Relaxed structures: P6/mmm LaCu2(10-11) on P63/mmc WB2(0001)

5 cells of LaCu2(10-11) on 14 of WB2(0001), with [1-10-1] along [5-4-10]; the film is strained by +0.7% and −5.0% in the plane and +3.4% along its normal. The learned potential PET-MAD placed the film on the substrate, for up to three pairs of terminations. DFT then relaxed up to 6 Å on each side of the interface, with the rest of the substrate held and the rest of the film rigid, and the same atoms of each slab alone.

The interface (112 B, 50 Cu, 25 La and 56 W atoms), relaxed in r2SCAN+rVV10:
243
Lattice="-1.5029 7.8094 0 -13.5263 -2.6031 0 0 0 40.32" pbc="T T F"
B -13.525 -0.87 7.316
B -10.52 -0.87 7.316
B -7.514 -0.87 7.316
B -12.021 -0.002 7.329
B -9.016 -0.002 7.329
B -6.01 -0.002 7.329
B -3.004 -0.002 7.329
B -12.023 1.734 7.316
B -9.017 1.734 7.316
B -6.011 1.734 7.316
B -3.005 1.734 7.316
B -13.524 2.602 7.329
B -10.519 2.602 7.329
B -7.513 2.602 7.329
B -4.507 2.602 7.329
B -1.501 2.602 7.329
B -13.525 4.337 7.316
B -10.52 4.337 7.316
B -7.514 4.337 7.316
B -4.508 4.337 7.316
B -1.502 4.337 7.316
B -15.027 5.205 7.329
B -12.022 5.205 7.329
B -9.016 5.205 7.329
B -6.01 5.205 7.329
B -3.004 5.205 7.329
B -6.011 6.94 7.316
B -3.005 6.94 7.316
W -12.02 -1.734 8.895
W -9.014 -1.734 8.895
W -13.523 0.869 8.895
W -10.517 0.869 8.895
W -7.511 0.869 8.895
W -4.506 0.869 8.895
W -1.5 0.869 8.895
W -12.02 3.472 8.895
W -9.014 3.472 8.895
W -6.009 3.472 8.895
W -3.003 3.472 8.895
W -7.511 6.075 8.895
W -4.506 6.075 8.895
W -1.5 6.075 8.895
B -13.526 -0.868 10.483
B -10.52 -0.868 10.483
B -7.514 -0.868 10.483
B -12.023 1.735 10.483
B -9.017 1.735 10.483
B -6.011 1.735 10.483
B -3.006 1.735 10.483
B -13.526 4.338 10.483
B -10.52 4.338 10.483
B -7.514 4.338 10.483
B -4.508 4.338 10.483
B -1.503 4.338 10.483
B -6.011 6.941 10.483
B -3.006 6.941 10.483
B -12.023 -1.738 11.134
B -13.526 0.865 11.134
B -10.521 0.865 11.134
B -7.515 0.865 11.134
B -4.509 0.865 11.134
B -1.503 0.865 11.134
B -12.023 3.468 11.134
B -9.018 3.468 11.134
B -6.012 3.468 11.134
B -3.006 3.468 11.134
B -10.521 6.071 11.134
B -7.515 6.071 11.134
B -4.509 6.071 11.134
B -1.503 6.071 11.134
W -13.526 -0.868 12.694
W -10.521 -0.868 12.694
W -7.515 -0.868 12.694
W -4.509 -0.868 12.694
W -12.023 1.735 12.694
W -9.018 1.735 12.694
W -6.012 1.735 12.694
W -3.006 1.735 12.694
W -13.526 4.339 12.694
W -10.521 4.339 12.694
W -7.515 4.339 12.694
W -4.509 4.339 12.694
W -1.503 4.339 12.694
W -3.006 6.942 12.694
B -12.023 -1.735 14.287
B -9.018 -1.735 14.287
B -12.023 0 14.287
B -9.018 0 14.287
B -6.012 0 14.287
B -3.006 0 14.287
B 0 0 14.287
B -13.526 0.868 14.287
B -10.521 0.868 14.287
B -7.515 0.868 14.287
B -4.509 0.868 14.287
B -1.503 0.868 14.287
B -13.526 2.603 14.287
B -10.521 2.603 14.287
B -7.515 2.603 14.287
B -4.509 2.603 14.287
B -1.503 2.603 14.287
B -12.023 3.471 14.287
B -9.018 3.471 14.287
B -6.012 3.471 14.287
B -3.006 3.471 14.287
B -12.023 5.206 14.287
B -9.018 5.206 14.287
B -6.012 5.206 14.287
B -3.006 5.206 14.287
B -7.515 6.074 14.287
B -4.509 6.074 14.287
B -1.503 6.074 14.287
W -13.533 -0.867 15.888
W -10.524 -0.865 15.871
W -7.523 -0.868 15.89
W -12.022 1.732 15.876
W -9.017 1.734 15.883
W -6.014 1.735 15.878
W -3.007 1.732 15.89
W -13.534 4.341 15.873
W -10.515 4.341 15.872
W -7.513 4.339 15.881
W -4.507 4.339 15.881
W -1.498 4.339 15.874
W -6.017 6.939 15.885
W -3.01 6.948 15.878
B -12.037 -1.726 17.487
B -13.515 0.872 17.503
B -10.514 0.868 17.491
B -7.509 0.863 17.499
B -4.506 0.866 17.514
B -1.512 0.873 17.51
B -12.029 3.467 17.468
B -9.018 3.473 17.493
B -6.006 3.472 17.494
B -2.989 3.462 17.492
B -10.527 6.069 17.493
B -7.539 6.074 17.505
B -4.523 6.076 17.495
B -1.508 6.076 17.482
B -13.534 -0.859 18.138
B -10.534 -0.86 18.114
B -7.551 -0.872 18.142
B -12.01 1.741 18.11
B -9.002 1.727 18.122
B -6 1.744 18.129
B -3.017 1.73 18.145
B -13.539 4.336 18.11
B -10.519 4.319 18.113
B -7.523 4.344 18.128
B -4.484 4.322 18.123
B -1.471 4.344 18.118
B -6.028 6.929 18.142
B -3.032 6.952 18.125
W -12.012 -1.754 19.633
W -13.471 0.881 19.65
W -10.481 0.89 19.633
W -8.997 3.418 19.626
W -12.054 3.5 19.612
W -5.997 3.52 19.617
W -2.924 3.504 19.649
W -10.651 6.009 19.639
W -4.505 6.009 19.626
W -1.562 6.1 19.61
W -4.561 0.827 19.667
W -7.469 0.898 19.662
W -1.502 0.885 19.673
W -7.572 6.102 19.663
Cu -8.294 -0.432 21.63
Cu -3.313 2.072 21.636
Cu -11.397 2.391 21.705
Cu -14.908 5.207 21.659
Cu -6.33 5.234 21.695
Cu -9.069 1.789 21.908
Cu -4.05 4.388 21.883
Cu -12.524 4.624 21.935
Cu -5.882 -0.399 21.992
Cu -0.87 2.144 21.992
La -2.854 -0.543 22.444
La -11.309 -0.343 22.45
La -6.201 2.428 22.446
La -9.463 4.691 22.38
La -1.028 4.984 22.377
Cu -5.124 0.356 24.349
Cu -13.588 0.34 24.369
Cu -11.774 5.499 24.388
Cu -8.5 2.845 24.454
Cu -3.392 5.43 24.463
La -8.192 -0.003 24.784
La -3.073 2.606 24.756
La -11.538 2.651 24.84
La -13.352 -2.547 24.859
La -6.465 5.273 24.894
Cu -11.377 -0.328 25.439
Cu -2.952 -0.338 25.441
Cu -6.25 2.274 25.436
Cu -9.575 4.864 25.429
Cu -1.143 4.891 25.415
Cu -10.183 1.017 27.13
Cu -1.766 1.017 27.13
Cu -13.489 3.62 27.13
Cu -5.073 3.62 27.13
Cu -8.379 6.223 27.13
La -9.987 -1.915 27.601
La -13.294 0.688 27.601
La -4.877 0.688 27.601
La -8.184 3.291 27.601
La -3.074 5.894 27.601
Cu -13.101 -2.245 28.073
Cu -7.991 0.358 28.073
Cu -11.297 2.962 28.073
Cu -2.881 2.962 28.073
Cu -6.187 5.565 28.073
Cu -12.046 -1.038 30.007
Cu -6.936 1.565 30.007
Cu -10.242 4.168 30.007
Cu -1.826 4.168 30.007
Cu -5.132 6.771 30.007
La -10.014 1.224 30.196
La -1.598 1.224 30.196
La -13.321 3.827 30.196
La -4.904 3.827 30.196
La -8.211 6.43 30.196
Cu -9.888 -1.732 31.069
Cu -13.195 0.871 31.069
Cu -4.778 0.871 31.069
Cu -8.085 3.474 31.069
Cu -2.975 6.078 31.069
Cu -8.449 -0.158 32.435
Cu -11.755 2.445 32.435
Cu -3.339 2.445 32.435
Cu -6.645 5.048 32.435
Cu -1.535 7.651 32.435
Cu -6.132 -0.657 32.954
Cu -9.439 1.947 32.954
Cu -1.022 1.947 32.954
Cu -12.745 4.55 32.954
Cu -4.329 4.55 32.954
La -11.548 -0.413 33.163
La -3.132 -0.413 33.163
La -6.438 2.19 33.163
La -9.745 4.793 33.163
La -1.328 4.793 33.163

The strained slab of P6/mmm LaCu2(10-11) alone (50 Cu and 25 La atoms), relaxed in r2SCAN+rVV10:
75
Lattice="-1.5029 7.8094 0 -13.5263 -2.6031 0 0 0 25.6" pbc="T T F"
La -11.639 -0.792 7.212
La -6.529 1.811 7.212
La -9.835 4.414 7.212
La -1.419 4.414 7.212
La -4.725 7.018 7.212
Cu -8.645 -0.547 7.417
Cu -11.951 2.056 7.417
Cu -3.535 2.056 7.417
Cu -6.841 4.66 7.417
Cu -1.731 7.263 7.417
Cu -6.326 -1.043 7.919
Cu -9.632 1.56 7.919
Cu -1.216 1.56 7.919
Cu -12.939 4.163 7.919
Cu -4.522 4.163 7.919
Cu -13.314 0.525 9.315
Cu -4.898 0.525 9.315
Cu -8.204 3.129 9.315
Cu -11.511 5.732 9.315
Cu -3.094 5.732 9.315
La -13.189 -2.43 10.18
La -8.079 0.173 10.18
La -11.386 2.776 10.18
La -2.969 2.776 10.18
La -6.276 5.379 10.18
Cu -11.161 -0.187 10.379
Cu -2.744 -0.187 10.379
Cu -14.467 2.416 10.379
Cu -6.051 2.416 10.379
Cu -9.357 5.02 10.379
Cu -10.111 1.041 12.323
Cu -1.695 1.041 12.323
Cu -13.418 3.644 12.323
Cu -5.001 3.644 12.323
Cu -8.307 6.247 12.323
La -9.915 -1.891 12.794
La -13.222 0.712 12.794
La -4.806 0.712 12.794
La -8.112 3.315 12.794
La -3.002 5.918 12.794
Cu -13.029 -2.221 13.267
Cu -7.919 0.382 13.267
Cu -11.226 2.986 13.267
Cu -2.809 2.986 13.267
Cu -6.116 5.589 13.267
Cu -11.974 -1.014 15.2
Cu -6.864 1.589 15.2
Cu -10.171 4.192 15.2
Cu -1.754 4.192 15.2
Cu -5.061 6.795 15.2
La -9.942 1.248 15.389
La -1.526 1.248 15.389
La -13.249 3.851 15.389
La -4.832 3.851 15.389
La -8.139 6.454 15.389
Cu -9.816 -1.708 16.262
Cu -13.123 0.895 16.262
Cu -4.707 0.895 16.262
Cu -8.013 3.499 16.262
Cu -2.903 6.102 16.262
Cu -8.377 -0.134 17.628
Cu -11.683 2.469 17.628
Cu -3.267 2.469 17.628
Cu -14.99 5.072 17.628
Cu -6.573 5.072 17.628
Cu -6.061 -0.633 18.148
Cu -9.367 1.971 18.148
Cu -0.951 1.971 18.148
Cu -12.674 4.574 18.148
Cu -4.257 4.574 18.148
La -11.476 -0.389 18.356
La -3.06 -0.389 18.356
La -6.366 2.214 18.356
La -9.673 4.817 18.356
La -1.256 4.817 18.356

The interface (112 B, 50 Cu, 25 La and 56 W atoms), relaxed in r2SCAN+rVV10:
243
Lattice="-1.5029 7.8094 0 -13.5263 -2.6031 0 0 0 40.32" pbc="T T F"
W -13.525 -0.867 7.416
W -10.52 -0.867 7.416
W -7.514 -0.867 7.416
W -4.508 -0.867 7.416
W -12.022 1.737 7.416
W -9.017 1.737 7.416
W -6.011 1.736 7.416
W -3.005 1.736 7.416
W -13.525 4.34 7.416
W -10.519 4.34 7.416
W -7.514 4.34 7.416
W -4.508 4.34 7.416
W -1.502 4.34 7.416
W -3.005 6.943 7.416
B -12.022 -1.735 8.906
B -9.016 -1.735 8.906
B -13.525 0.868 8.906
B -10.519 0.868 8.906
B -7.513 0.868 8.906
B -4.507 0.868 8.906
B -1.501 0.868 8.906
B -12.022 3.471 8.906
B -9.016 3.471 8.906
B -6.01 3.471 8.906
B -3.004 3.471 8.906
B -7.513 6.074 8.906
B -4.507 6.074 8.906
B -1.501 6.074 8.906
B -13.526 -0.867 9.552
B -10.52 -0.867 9.552
B -7.514 -0.867 9.552
B -4.508 -0.867 9.552
B -12.023 1.736 9.552
B -9.017 1.736 9.552
B -6.011 1.736 9.552
B -3.005 1.736 9.552
B -13.526 4.339 9.552
B -10.52 4.339 9.552
B -7.514 4.339 9.552
B -4.508 4.339 9.552
B -1.502 4.339 9.552
B -3.005 6.942 9.552
W -12.023 -1.736 11.145
W -9.017 -1.736 11.145
W -13.526 0.867 11.145
W -10.52 0.867 11.145
W -7.514 0.867 11.145
W -4.508 0.867 11.145
W -1.502 0.867 11.145
W -12.023 3.471 11.145
W -9.017 3.471 11.145
W -6.011 3.471 11.145
W -3.005 3.471 11.145
W -7.514 6.074 11.145
W -4.508 6.074 11.145
W -1.502 6.074 11.145
B -13.526 -0.868 12.721
B -10.521 -0.868 12.721
B -7.515 -0.868 12.721
B -4.509 -0.868 12.721
B -12.023 0 12.721
B -9.018 0 12.721
B -6.012 0 12.721
B -3.006 0 12.721
B 0 0 12.721
B -12.023 1.735 12.721
B -9.018 1.735 12.721
B -6.012 1.735 12.721
B -3.006 1.735 12.721
B -13.526 2.603 12.721
B -10.521 2.603 12.721
B -7.515 2.603 12.721
B -4.509 2.603 12.721
B -1.503 2.603 12.721
B -13.526 4.339 12.721
B -10.521 4.339 12.721
B -7.515 4.339 12.721
B -4.509 4.339 12.721
B -1.503 4.339 12.721
B -12.023 5.206 12.721
B -9.018 5.206 12.721
B -6.012 5.206 12.721
B -3.006 5.206 12.721
B -3.006 6.942 12.721
W -12.023 -1.735 14.314
W -9.018 -1.735 14.314
W -13.526 0.868 14.314
W -10.521 0.868 14.314
W -7.515 0.868 14.314
W -4.509 0.868 14.314
W -1.503 0.868 14.314
W -12.023 3.471 14.314
W -9.018 3.471 14.314
W -6.012 3.471 14.314
W -3.006 3.471 14.314
W -7.515 6.074 14.314
W -4.509 6.074 14.314
W -1.503 6.074 14.314
B -13.524 -0.871 15.91
B -10.518 -0.874 15.902
B -7.511 -0.875 15.906
B -12.023 1.731 15.915
B -9.015 1.732 15.901
B -6.008 1.73 15.912
B -3.003 1.73 15.912
B -13.525 4.334 15.909
B -10.521 4.334 15.914
B -7.513 4.334 15.907
B -4.51 4.335 15.91
B -1.501 4.333 15.911
B -6.009 6.936 15.913
B -3.005 6.937 15.908
B -12.023 -1.736 16.541
B -13.526 0.863 16.546
B -10.523 0.863 16.536
B -7.511 0.863 16.537
B -4.508 0.86 16.544
B -1.501 0.866 16.542
B -12.023 3.467 16.544
B -9.02 3.471 16.542
B -6.018 3.466 16.544
B -3.007 3.465 16.538
B -10.521 6.066 16.541
B -7.512 6.07 16.541
B -4.511 6.073 16.545
B -1.507 6.07 16.541
W -13.528 -0.866 18.101
W -10.516 -0.866 18.083
W -7.509 -0.877 18.091
W -4.518 -0.865 18.108
W -12.017 1.726 18.101
W -9.022 1.733 18.084
W -6.001 1.726 18.092
W -3.004 1.725 18.103
W -13.531 4.34 18.1
W -10.526 4.333 18.105
W -7.521 4.346 18.094
W -4.52 4.337 18.095
W -1.502 4.333 18.093
W -3.006 6.949 18.093
B -7.511 0.866 19.624
B -7.512 2.587 19.641
B -2.997 3.476 19.636
B -13.507 -2.599 19.716
B -12.021 -1.741 19.7
B -12.015 0.009 19.696
B -8.989 0.01 19.663
B -3.012 0.004 19.72
B -10.502 0.876 19.727
B -1.504 0.893 19.735
B -13.542 2.615 19.672
B -4.481 2.617 19.718
B -9.044 3.436 19.741
B -12.039 3.463 19.718
B -12.034 5.19 19.707
B -6.009 5.194 19.72
B -3.01 5.194 19.654
B -10.507 6.068 19.736
B -7.527 6.1 19.737
B -4.519 6.05 19.733
B -1.504 6.066 19.741
B -6.033 0.016 19.816
B -13.525 0.865 19.767
B -4.502 0.865 19.753
B -10.532 2.585 19.763
B -1.516 2.61 19.78
B -5.997 3.448 19.752
B -9.041 5.209 19.752
Cu -10.396 -0.822 21.095
Cu -7.599 4.29 21.063
Cu -3.018 6.961 21.086
Cu -4.933 1.827 21.612
Cu -13.086 2.029 21.588
Cu -8.896 6.297 21.897
La -13.296 -0.993 22.04
La -8.276 1.437 22.088
La -10.908 4.23 22.063
La -6.005 6.747 22.062
La -2.828 4.099 22.238
Cu -14.453 3.845 22.326
Cu -2.605 1.076 22.37
Cu -11.125 1.021 22.587
Cu -5.984 3.653 22.686
Cu -6.77 -0.32 24.108
Cu -13.329 4.93 24.216
Cu -10.063 2.303 24.433
Cu -1.652 2.281 24.402
Cu -4.927 4.899 24.46
La -9.808 -0.658 24.722
La -13.098 2.043 24.742
La -8.014 4.626 24.737
La -4.709 1.939 24.776
La -2.878 7.192 24.751
Cu -12.909 -0.93 25.268
Cu -7.79 1.641 25.26
Cu -11.148 4.3 25.294
Cu -2.703 4.269 25.341
Cu -6.076 6.869 25.302
Cu -11.764 0.4 27.055
Cu -3.348 0.399 27.055
Cu -6.654 3.003 27.055
Cu -9.961 5.606 27.055
Cu -1.544 5.606 27.055
La -6.459 0.07 27.526
La -9.765 2.673 27.526
La -1.349 2.673 27.526
La -13.072 5.277 27.526
La -4.655 5.277 27.526
Cu -9.572 -0.259 27.999
Cu -12.879 2.344 27.999
Cu -4.462 2.344 27.999
Cu -7.769 4.947 27.999
Cu -2.659 7.55 27.999
Cu -13.627 -1.655 29.933
Cu -8.517 0.948 29.933
Cu -11.824 3.551 29.933
Cu -3.407 3.551 29.933
Cu -6.714 6.154 29.933
La -11.596 0.606 30.122
La -3.179 0.606 30.122
La -6.486 3.21 30.122
La -9.792 5.813 30.122
La -1.376 5.813 30.122
Cu -6.36 0.254 30.994
Cu -9.666 2.857 30.994
Cu -1.25 2.857 30.994
Cu -12.973 5.46 30.994
Cu -4.556 5.46 30.994
Cu -10.03 -0.776 32.361
Cu -13.336 1.827 32.361
Cu -4.92 1.827 32.361
Cu -8.227 4.43 32.361
Cu -3.117 7.034 32.361
Cu -7.714 -1.274 32.88
Cu -11.02 1.329 32.88
Cu -2.604 1.329 32.88
Cu -14.327 3.932 32.88
Cu -5.91 3.932 32.88
La -13.129 -1.03 33.088
La -8.02 1.573 33.088
La -11.326 4.176 33.088
La -2.909 4.176 33.088
La -6.216 6.779 33.088
